Relaxed structures from a DFT study of Ta(NH3)Cl4 adsorbed on N-terminated ε-TaN(10-11)

They can include metastable forms and reference structures, such as a clean host or a free molecule. Learned potentials proposed many of the starting structures, and made any amorphous part.

A slab (Cl4H3N49Ta49), relaxed in rev-vdW-DF2 with the first 56 atoms held:
105
Lattice="10.7408 0 0 0 10.4199 0 0 0 27.5" pbc="T T F"
N 3.712 1.023 6
N 9.083 3.628 6
N 3.712 6.233 6
N 9.083 8.838 6
Ta 5.541 0 6.553
Ta 0.17 2.605 6.553
Ta 5.541 5.21 6.553
Ta 0.17 7.815 6.553
Ta 2.224 0 6.961
N 7.594 0.559 6.961
Ta 7.594 2.605 6.961
N 2.224 3.164 6.961
Ta 2.224 5.21 6.961
N 7.594 5.769 6.961
Ta 7.594 7.815 6.961
N 2.224 8.374 6.961
Ta 9.648 0 7.369
Ta 4.277 2.605 7.369
Ta 9.648 5.21 7.369
Ta 4.277 7.815 7.369
N 0.735 1.023 7.922
N 6.106 3.628 7.922
N 0.735 6.233 7.922
N 6.106 8.838 7.922
N 5.292 1.023 8.447
N 10.662 3.628 8.447
N 5.292 6.233 8.447
N 10.662 8.838 8.447
Ta 7.12 0 9
Ta 1.75 2.605 9
Ta 7.12 5.21 9
Ta 1.75 7.815 9
Ta 3.803 0 9.408
N 9.174 0.559 9.408
Ta 9.174 2.605 9.408
N 3.803 3.164 9.408
Ta 3.803 5.21 9.408
N 9.174 5.769 9.408
Ta 9.174 7.815 9.408
N 3.803 8.374 9.408
Ta 0.486 0 9.816
Ta 5.857 2.605 9.816
Ta 0.486 5.21 9.816
Ta 5.857 7.815 9.816
N 2.315 1.023 10.369
N 7.685 3.628 10.369
N 2.315 6.233 10.369
N 7.685 8.838 10.369
N 6.872 1.023 10.894
N 1.501 3.628 10.894
N 6.872 6.233 10.894
N 1.501 8.838 10.894
Ta 8.7 0 11.447
Ta 3.33 2.605 11.447
Ta 8.7 5.21 11.447
Ta 3.33 7.815 11.447
Ta 0.021 2.594 11.85
Ta 0.022 7.807 11.847
N 5.383 8.383 11.825
Ta 5.386 10.416 11.85
N 0.02 0.551 11.856
N 5.384 3.162 11.857
Ta 5.386 5.208 11.868
N 0.012 5.77 11.858
Ta 2.081 0.002 12.287
Ta 7.444 2.609 12.258
Ta 2.07 5.206 12.268
Ta 7.435 7.806 12.253
N 3.898 1.016 12.823
N 9.276 3.628 12.785
N 3.889 6.24 12.806
N 9.278 8.829 12.791
N 8.425 1.008 13.328
N 3.043 3.583 13.353
N 8.403 6.198 13.35
N 3.013 8.795 13.359
Ta 10.37 0.003 13.937
Ta 5.004 2.601 13.919
Ta 10.338 5.231 13.923
Ta 4.953 7.852 13.877
Ta 6.894 10.403 14.243
N 1.637 0.604 14.316
Ta 1.476 2.604 14.267
N 7.01 3.231 14.304
Ta 6.829 5.238 14.279
N 1.612 5.76 14.288
N 6.986 8.394 14.265
Ta 1.559 7.764 14.448
Ta 9.09 2.647 14.59
Ta 3.695 5.207 14.642
Ta 9.067 7.868 14.609
Ta 3.751 10.366 14.698
N 5.43 0.973 15.109
N 10.724 3.589 15.16
N 5.357 6.306 15.246
N 10.679 8.819 15.152
Ta 4.196 7.39 16.663
Cl 1.675 7.397 16.951
Cl 3.58 9.911 17.114
Cl 3.646 4.984 17.156
Cl 6.4 7.957 17.472
N 3.872 7.566 18.963
H 2.959 7.962 19.207
H 3.942 6.644 19.405
H 4.61 8.16 19.352

A slab (Cl4H3N49Ta49), relaxed in rev-vdW-DF2 with the first 56 atoms held:
105
Lattice="10.7408 0 0 0 10.4199 0 0 0 27.5" pbc="T T F"
N 3.712 1.023 6
N 9.083 3.628 6
N 3.712 6.233 6
N 9.083 8.838 6
Ta 5.541 0 6.553
Ta 0.17 2.605 6.553
Ta 5.541 5.21 6.553
Ta 0.17 7.815 6.553
Ta 2.224 0 6.961
N 7.594 0.559 6.961
Ta 7.594 2.605 6.961
N 2.224 3.164 6.961
Ta 2.224 5.21 6.961
N 7.594 5.769 6.961
Ta 7.594 7.815 6.961
N 2.224 8.374 6.961
Ta 9.648 0 7.369
Ta 4.277 2.605 7.369
Ta 9.648 5.21 7.369
Ta 4.277 7.815 7.369
N 0.735 1.023 7.922
N 6.106 3.628 7.922
N 0.735 6.233 7.922
N 6.106 8.838 7.922
N 5.292 1.023 8.447
N 10.662 3.628 8.447
N 5.292 6.233 8.447
N 10.662 8.838 8.447
Ta 7.12 0 9
Ta 1.75 2.605 9
Ta 7.12 5.21 9
Ta 1.75 7.815 9
Ta 3.803 0 9.408
N 9.174 0.559 9.408
Ta 9.174 2.605 9.408
N 3.803 3.164 9.408
Ta 3.803 5.21 9.408
N 9.174 5.769 9.408
Ta 9.174 7.815 9.408
N 3.803 8.374 9.408
Ta 0.486 0 9.816
Ta 5.857 2.605 9.816
Ta 0.486 5.21 9.816
Ta 5.857 7.815 9.816
N 2.315 1.023 10.369
N 7.685 3.628 10.369
N 2.315 6.233 10.369
N 7.685 8.838 10.369
N 6.872 1.023 10.894
N 1.501 3.628 10.894
N 6.872 6.233 10.894
N 1.501 8.838 10.894
Ta 8.7 0 11.447
Ta 3.33 2.605 11.447
Ta 8.7 5.21 11.447
Ta 3.33 7.815 11.447
N 0.015 0.554 11.841
Ta 0.009 2.601 11.848
N 5.389 3.151 11.869
Ta 5.388 5.194 11.852
N 0.01 5.764 11.855
Ta 0.016 7.803 11.855
N 5.374 8.372 11.852
Ta 5.382 10.414 11.856
Ta 7.443 7.804 12.249
Ta 2.077 0.005 12.268
Ta 7.447 2.61 12.271
Ta 2.062 5.205 12.263
N 3.894 1.028 12.813
N 9.265 3.647 12.791
N 3.902 6.228 12.799
N 9.266 8.832 12.801
N 3.047 3.6 13.328
N 8.462 1.005 13.358
N 8.418 6.218 13.362
N 3.038 8.806 13.383
Ta 10.335 5.203 13.932
Ta 4.974 7.831 13.926
Ta 10.375 10.406 13.895
Ta 4.976 2.593 13.952
Ta 1.486 2.606 14.245
N 6.976 8.385 14.219
Ta 6.882 10.404 14.212
N 1.595 0.6 14.284
N 6.973 3.209 14.274
Ta 6.86 5.202 14.259
N 1.62 5.774 14.322
Ta 1.457 7.783 14.268
Ta 3.717 5.223 14.591
Ta 9.083 2.616 14.684
Ta 9.018 7.874 14.681
Ta 3.656 10.41 14.652
N 10.729 8.793 15.148
N 0.01 3.573 15.155
N 5.361 6.171 15.181
N 5.4 0.956 15.279
Cl 8.353 1.605 16.7
Ta 5.704 9.9 16.707
H 5.261 7.129 16.909
Cl 7.9 8.543 16.978
Cl 3.187 10.358 17.063
N 4.995 7.921 17.529
H 3.974 7.91 17.626
H 5.407 7.77 18.458
Cl 5.964 0.486 18.8

A slab (Cl4H3N49Ta49), relaxed in rev-vdW-DF2 with the first 56 atoms held:
105
Lattice="10.7408 0 0 0 10.4199 0 0 0 27.5" pbc="T T F"
N 3.712 1.023 6
N 9.083 3.628 6
N 3.712 6.233 6
N 9.083 8.838 6
Ta 5.541 0 6.553
Ta 0.17 2.605 6.553
Ta 5.541 5.21 6.553
Ta 0.17 7.815 6.553
Ta 2.224 0 6.961
N 7.594 0.559 6.961
Ta 7.594 2.605 6.961
N 2.224 3.164 6.961
Ta 2.224 5.21 6.961
N 7.594 5.769 6.961
Ta 7.594 7.815 6.961
N 2.224 8.374 6.961
Ta 9.648 0 7.369
Ta 4.277 2.605 7.369
Ta 9.648 5.21 7.369
Ta 4.277 7.815 7.369
N 0.735 1.023 7.922
N 6.106 3.628 7.922
N 0.735 6.233 7.922
N 6.106 8.838 7.922
N 5.292 1.023 8.447
N 10.662 3.628 8.447
N 5.292 6.233 8.447
N 10.662 8.838 8.447
Ta 7.12 0 9
Ta 1.75 2.605 9
Ta 7.12 5.21 9
Ta 1.75 7.815 9
Ta 3.803 0 9.408
N 9.174 0.559 9.408
Ta 9.174 2.605 9.408
N 3.803 3.164 9.408
Ta 3.803 5.21 9.408
N 9.174 5.769 9.408
Ta 9.174 7.815 9.408
N 3.803 8.374 9.408
Ta 0.486 0 9.816
Ta 5.857 2.605 9.816
Ta 0.486 5.21 9.816
Ta 5.857 7.815 9.816
N 2.315 1.023 10.369
N 7.685 3.628 10.369
N 2.315 6.233 10.369
N 7.685 8.838 10.369
N 6.872 1.023 10.894
N 1.501 3.628 10.894
N 6.872 6.233 10.894
N 1.501 8.838 10.894
Ta 8.7 0 11.447
Ta 3.33 2.605 11.447
Ta 8.7 5.21 11.447
Ta 3.33 7.815 11.447
N 0.016 0.571 11.821
Ta 5.389 5.2 11.847
Ta 0.015 2.604 11.864
N 5.386 3.158 11.864
N 0.012 5.766 11.86
Ta 0.018 7.808 11.864
N 5.383 8.369 11.856
Ta 5.395 10.409 11.854
Ta 2.074 10.409 12.241
Ta 7.442 2.609 12.278
Ta 2.066 5.203 12.263
Ta 7.442 7.813 12.27
N 3.909 1.018 12.79
N 9.261 3.635 12.818
N 3.899 6.225 12.789
N 9.27 8.845 12.808
N 3.029 3.596 13.339
N 3.044 8.8 13.336
N 8.416 0.989 13.358
N 8.422 6.221 13.373
Ta 10.346 0.009 13.865
Ta 4.975 2.623 13.947
Ta 10.357 5.203 13.935
Ta 4.958 7.832 13.927
N 1.632 0.558 14.227
Ta 1.519 2.571 14.312
N 6.975 3.229 14.284
Ta 6.85 5.221 14.262
N 1.628 5.799 14.314
Ta 1.5 7.805 14.272
N 6.967 8.413 14.283
Ta 6.862 10.41 14.329
Ta 3.701 0.036 14.6
Ta 3.716 5.245 14.596
Ta 9.101 2.565 14.655
Ta 9.039 7.866 14.661
N 5.321 0.984 15.164
N 0.002 3.57 15.152
N 5.358 6.197 15.156
N 0.074 8.878 15.277
Cl 8.068 1.364 16.571
Ta 9.98 10.067 16.754
Cl 1.138 1.107 17.117
Cl 8.491 8.041 17.07
H 1.6 8.697 17.495
H 0.317 7.72 17.9
N 0.655 8.688 17.897
H 0.695 9.017 18.868
Cl 9.361 0.087 19.078

A slab (Cl4H3N49Ta49), relaxed in rev-vdW-DF2 with the first 56 atoms held:
105
Lattice="10.7408 0 0 0 10.4199 0 0 0 27.5" pbc="T T F"
N 3.712 1.023 6
N 9.083 3.628 6
N 3.712 6.233 6
N 9.083 8.838 6
Ta 5.541 0 6.553
Ta 0.17 2.605 6.553
Ta 5.541 5.21 6.553
Ta 0.17 7.815 6.553
Ta 2.224 0 6.961
N 7.594 0.559 6.961
Ta 7.594 2.605 6.961
N 2.224 3.164 6.961
Ta 2.224 5.21 6.961
N 7.594 5.769 6.961
Ta 7.594 7.815 6.961
N 2.224 8.374 6.961
Ta 9.648 0 7.369
Ta 4.277 2.605 7.369
Ta 9.648 5.21 7.369
Ta 4.277 7.815 7.369
N 0.735 1.023 7.922
N 6.106 3.628 7.922
N 0.735 6.233 7.922
N 6.106 8.838 7.922
N 5.292 1.023 8.447
N 10.662 3.628 8.447
N 5.292 6.233 8.447
N 10.662 8.838 8.447
Ta 7.12 0 9
Ta 1.75 2.605 9
Ta 7.12 5.21 9
Ta 1.75 7.815 9
Ta 3.803 0 9.408
N 9.174 0.559 9.408
Ta 9.174 2.605 9.408
N 3.803 3.164 9.408
Ta 3.803 5.21 9.408
N 9.174 5.769 9.408
Ta 9.174 7.815 9.408
N 3.803 8.374 9.408
Ta 0.486 0 9.816
Ta 5.857 2.605 9.816
Ta 0.486 5.21 9.816
Ta 5.857 7.815 9.816
N 2.315 1.023 10.369
N 7.685 3.628 10.369
N 2.315 6.233 10.369
N 7.685 8.838 10.369
N 6.872 1.023 10.894
N 1.501 3.628 10.894
N 6.872 6.233 10.894
N 1.501 8.838 10.894
Ta 8.7 0 11.447
Ta 3.33 2.605 11.447
Ta 8.7 5.21 11.447
Ta 3.33 7.815 11.447
Ta 0.018 2.595 11.848
N 5.388 8.388 11.821
Ta 5.386 0 11.865
N 0.017 0.553 11.865
N 5.381 3.159 11.858
Ta 5.392 5.2 11.863
N 0.01 5.761 11.855
Ta 0.026 7.802 11.853
Ta 7.445 7.808 12.248
Ta 2.071 0.004 12.277
Ta 7.435 2.595 12.263
Ta 2.07 5.206 12.268
N 3.888 1.03 12.815
N 9.267 3.618 12.79
N 3.901 6.234 12.809
N 9.283 8.834 12.79
N 8.4 0.989 13.34
N 8.414 6.198 13.338
N 3.049 3.618 13.372
N 3.045 8.804 13.364
Ta 10.35 0.022 13.946
Ta 4.98 2.598 13.931
Ta 10.325 5.225 13.928
Ta 4.976 7.825 13.86
N 1.611 0.62 14.292
Ta 1.48 2.617 14.265
N 6.995 3.173 14.314
Ta 6.891 5.178 14.271
N 1.592 5.806 14.277
Ta 1.484 7.799 14.304
N 7.014 8.381 14.253
Ta 6.888 10.396 14.322
Ta 9.086 2.636 14.598
Ta 9.083 7.858 14.595
Ta 3.659 5.268 14.661
Ta 3.726 10.393 14.654
N 5.362 0.978 15.147
N 10.728 3.594 15.157
N 5.444 6.247 15.214
N 10.708 8.797 15.163
Ta 4.741 7.413 16.723
Cl 2.808 9.17 16.656
Cl 3.071 5.583 17.087
Cl 6.339 9.173 17.176
Cl 6.305 5.981 17.952
N 4.173 7.865 18.957
H 3.19 7.722 19.208
H 4.436 8.821 19.219
H 4.75 7.215 19.503

A slab (Cl4H3N49Ta49), relaxed in rev-vdW-DF2 with the first 56 atoms held:
105
Lattice="10.7408 0 0 0 10.4199 0 0 0 27.5" pbc="T T F"
N 3.712 1.023 6
N 9.083 3.628 6
N 3.712 6.233 6
N 9.083 8.838 6
Ta 5.541 0 6.553
Ta 0.17 2.605 6.553
Ta 5.541 5.21 6.553
Ta 0.17 7.815 6.553
Ta 2.224 0 6.961
N 7.594 0.559 6.961
Ta 7.594 2.605 6.961
N 2.224 3.164 6.961
Ta 2.224 5.21 6.961
N 7.594 5.769 6.961
Ta 7.594 7.815 6.961
N 2.224 8.374 6.961
Ta 9.648 0 7.369
Ta 4.277 2.605 7.369
Ta 9.648 5.21 7.369
Ta 4.277 7.815 7.369
N 0.735 1.023 7.922
N 6.106 3.628 7.922
N 0.735 6.233 7.922
N 6.106 8.838 7.922
N 5.292 1.023 8.447
N 10.662 3.628 8.447
N 5.292 6.233 8.447
N 10.662 8.838 8.447
Ta 7.12 0 9
Ta 1.75 2.605 9
Ta 7.12 5.21 9
Ta 1.75 7.815 9
Ta 3.803 0 9.408
N 9.174 0.559 9.408
Ta 9.174 2.605 9.408
N 3.803 3.164 9.408
Ta 3.803 5.21 9.408
N 9.174 5.769 9.408
Ta 9.174 7.815 9.408
N 3.803 8.374 9.408
Ta 0.486 0 9.816
Ta 5.857 2.605 9.816
Ta 0.486 5.21 9.816
Ta 5.857 7.815 9.816
N 2.315 1.023 10.369
N 7.685 3.628 10.369
N 2.315 6.233 10.369
N 7.685 8.838 10.369
N 6.872 1.023 10.894
N 1.501 3.628 10.894
N 6.872 6.233 10.894
N 1.501 8.838 10.894
Ta 8.7 0 11.447
Ta 3.33 2.605 11.447
Ta 8.7 5.21 11.447
Ta 3.33 7.815 11.447
Ta 0.022 2.594 11.849
Ta 0.02 7.808 11.842
N 5.381 8.379 11.831
N 0.021 0.553 11.854
N 5.384 3.165 11.857
Ta 5.384 5.211 11.871
N 0.012 5.771 11.856
Ta 5.386 10.412 11.851
Ta 2.083 0.003 12.285
Ta 7.445 2.614 12.259
Ta 2.071 5.206 12.263
Ta 7.431 7.802 12.263
N 3.9 1.016 12.823
N 9.276 3.629 12.784
N 3.887 6.244 12.804
N 9.274 8.834 12.785
N 8.43 1.013 13.324
N 3.048 3.581 13.35
N 8.397 6.19 13.347
N 3.009 8.794 13.36
Ta 10.374 0.008 13.935
Ta 5.01 2.599 13.918
Ta 10.341 5.234 13.919
Ta 4.938 7.848 13.891
Ta 6.897 10.407 14.224
N 1.638 0.609 14.31
Ta 1.473 2.608 14.263
N 7.012 3.246 14.306
Ta 6.816 5.252 14.3
N 1.612 5.754 14.277
N 6.989 8.389 14.304
Ta 1.577 7.756 14.474
Ta 9.092 2.647 14.59
Ta 3.687 5.19 14.637
Ta 9.104 7.852 14.588
Ta 3.746 10.359 14.703
N 5.438 0.963 15.109
N 10.688 8.824 15.146
N 10.722 3.59 15.159
N 5.334 6.316 15.314
H 6.764 8.17 16.404
Ta 4.101 7.368 16.694
Cl 1.62 7.427 16.958
Cl 3.473 4.945 17.061
Cl 3.483 9.929 17.098
N 6.11 8.259 17.197
H 6.008 9.254 17.438
H 6.481 7.786 18.028
Cl 4.15 7.336 19.113
